Relaxed structures: Cu5Si2S7

One point defect at a time was put into Cu5Si2S7: S interstitial; N interstitial. The perfect cell has 28 atoms. Its lattice was held, and the atoms relaxed.

Cu5Si2S7 (C2), relaxed in r2SCAN:
{"group": "C2", "cell": {"a": 11.51, "b": 5.278, "c": 8.126, "beta": 98.61}, "sites": [["Cu", "2b", 0, 0.998, 0.5], ["Cu", "4c", 0.1417, 0.9811, 0.9338], ["Cu", "4c", 0.2106, 0.4906, 0.641], ["S", "2a", 0, 0.2629, 0], ["S", "4c", 0.0651, 0.7335, 0.7177], ["S", "4c", 0.1408, 0.2519, 0.414], ["S", "4c", 0.2134, 0.7244, 0.1483], ["Si", "4c", 0.0736, 0.5045, 0.2174]]}

Cu5Si2S7 (started in C2), relaxed in PBEsol (doubtful: it relaxed to a cell whose proportions differ from the given one's by over 8%):
28
Lattice="-5.7183 -2.6113 0.01 -4.5405 2.6113 -7.9774 1.1778 -5.2226 -7.9874" pbc="T T T"
S -6.234 -4.038 -13.144
Cu -2.259 -2.706 -12.501
S -3.951 -1.262 -11.971
Cu -5.644 -2.706 -11.442
S -1.669 -4.038 -10.798
S -7.387 -1.426 -10.788
Si -3.367 -5.2 -10.23
Si -9.085 -2.589 -10.22
S -5.049 -3.988 -9.706
Cu -1.068 -2.663 -9.111
Cu -6.787 -0.051 -9.101
S -2.823 -6.535 -8.643
S -2.823 -1.312 -8.643
Cu -4.541 -2.621 -7.978
Cu -4.541 2.602 -7.978
S -0.541 -3.923 -7.321
S -6.259 -1.312 -7.311
Cu -2.295 -5.274 -6.853
Cu -2.295 -0.051 -6.853
S -4.031 -3.988 -6.25
S -4.031 1.235 -6.25
Si -5.714 -5.2 -5.725
Si -5.714 0.023 -5.725
S -1.694 -1.426 -5.167
Cu -3.437 -2.706 -4.513
S -5.129 -1.262 -3.984
Cu -1.104 -0.094 -3.464
S -0.509 -1.377 -1.728

A neutral S interstitial in Cu5Si2S7 (C2), 28-atom cell, relaxed in r2SCAN:
29
Lattice="-5.7549 -2.6388 0.016 -4.5613 2.6388 -8.0215 1.1937 -5.2777 -8.0375" pbc="T T T"
S -6.107 -4.143 -13.056
Cu -2.22 -2.744 -12.532
S -3.908 -1.227 -12.01
Cu -5.595 -2.702 -11.4
S -7.429 -1.437 -10.848
S -1.911 -4.102 -10.745
Si -9.111 -2.599 -10.252
Si -3.549 -5.119 -9.876
S -5.013 1.198 -9.651
S -5.18 -3.834 -9.491
Cu -6.909 0.052 -9.263
Cu -1.115 -2.671 -9.121
S -2.821 -1.241 -8.659
S -2.741 -6.485 -8.473
Cu -4.504 -7.808 -8.061
Cu -4.553 -2.464 -7.838
S -6.345 -1.162 -7.456
S -0.476 -3.907 -7.31
Cu -8.01 -2.584 -6.852
Cu -2.094 -5.346 -6.656
S -3.938 -4.09 -6.351
S -3.995 1.407 -6.35
Si -5.656 0.149 -5.954
Si -5.606 -5.23 -5.742
S -1.5 -1.369 -5.242
Cu -3.075 -2.909 -4.69
S -4.583 -1.201 -4.665
Cu -1.528 -0.381 -3.247
S -5.868 -1.148 -3.12

A neutral S interstitial in Cu5Si2S7 (C2), 28-atom cell, relaxed in PBEsol (doubtful: it relaxed to a cell whose proportions differ from the given one's by over 8%):
29
Lattice="-5.7183 -2.6113 0.01 -4.5405 2.6113 -7.9774 1.1778 -5.2226 -7.9874" pbc="T T T"
S -6.11 -4.089 -12.967
Cu -2.229 -2.711 -12.449
S -3.895 -1.238 -11.939
Cu -5.565 -2.662 -11.34
S -7.374 -1.411 -10.8
S -1.884 -4.056 -10.689
Si -9.055 -2.577 -10.192
Si -3.539 -5.072 -9.817
S -4.994 1.197 -9.572
S -5.172 -3.777 -9.442
Cu -6.856 0.037 -9.207
Cu -1.106 -2.651 -9.088
S -2.798 -1.249 -8.587
S -2.715 -6.441 -8.423
Cu -4.482 -7.712 -8.015
Cu -4.534 -2.427 -7.798
S -6.328 -1.176 -7.409
S -0.495 -3.884 -7.294
Cu -7.987 -2.571 -6.803
Cu -2.089 -5.298 -6.621
S -3.919 -4.045 -6.351
S -3.964 1.412 -6.316
Si -5.632 0.151 -5.918
Si -5.584 -5.187 -5.721
S -1.522 -1.359 -5.202
Cu -3.097 -2.895 -4.683
S -4.491 -1.131 -4.607
Cu -1.485 -0.376 -3.228
S -5.884 -1.114 -3.129

A neutral N interstitial in Cu5Si2S7 (C2), 28-atom cell, relaxed in r2SCAN:
29
Lattice="-5.7549 -2.6388 0.016 -4.5613 2.6388 -8.0215 1.1937 -5.2777 -8.0375" pbc="T T T"
S -6.256 -4.132 -13.162
Cu -2.287 -2.777 -12.568
S -3.935 -1.163 -12.106
Cu -5.69 -2.571 -11.625
S -7.471 -1.333 -10.915
S -1.79 -4.139 -10.837
Si -3.603 -5.183 -10.459
Si -9.114 -2.553 -10.332
S -5.2 -3.935 -9.897
N -3.524 -6.431 -9.31
Cu -1.142 -2.658 -9.221
Cu -6.609 -0.178 -9.176
S -2.858 -1.241 -8.781
S -2.354 -6.749 -8.257
Cu -4.461 -7.789 -8.113
Cu -4.541 -2.646 -8.14
S -0.494 -3.861 -7.381
S -6.258 -1.371 -7.325
Cu -2.366 0.01 -6.937
Cu -2.187 -5.218 -6.672
S -4.042 -3.986 -6.362
S -4.122 1.315 -6.348
Si -5.728 -5.163 -5.803
Si -5.757 0.046 -5.831
S -1.684 -1.397 -5.278
Cu -3.477 -2.634 -4.626
S -5.23 -1.218 -4.139
Cu -1.186 -0.069 -3.532
S -0.465 -1.346 -1.806

A neutral N interstitial in Cu5Si2S7 (C2), 28-atom cell, relaxed in PBEsol (doubtful: it relaxed to a cell whose proportions differ from the given one's by over 8%):
29
Lattice="-5.7183 -2.6113 0.01 -4.5405 2.6113 -7.9774 1.1778 -5.2226 -7.9874" pbc="T T T"
S -6.255 -4.096 -13.073
Cu -2.313 -2.752 -12.49
S -3.922 -1.17 -12.039
Cu -5.666 -2.537 -11.577
S -7.418 -1.305 -10.861
S -1.765 -4.085 -10.781
Si -3.59 -5.121 -10.403
Si -9.064 -2.528 -10.273
S -5.201 -3.877 -9.843
N -3.511 -6.359 -9.233
Cu -1.143 -2.633 -9.169
Cu -6.559 -0.183 -9.13
S -2.845 -1.248 -8.708
S -2.327 -6.682 -8.191
Cu -4.437 -7.705 -8.065
Cu -4.526 -2.62 -8.105
S -0.501 -3.832 -7.361
S -6.241 -1.385 -7.301
Cu -2.371 0.003 -6.896
Cu -2.163 -5.153 -6.608
S -4.005 -3.927 -6.341
S -4.091 1.316 -6.325
Si -5.697 -5.104 -5.779
Si -5.731 0.04 -5.808
S -1.7 -1.371 -5.241
Cu -3.464 -2.612 -4.603
S -5.198 -1.233 -4.119
Cu -1.167 -0.066 -3.517
S -0.475 -1.311 -1.786
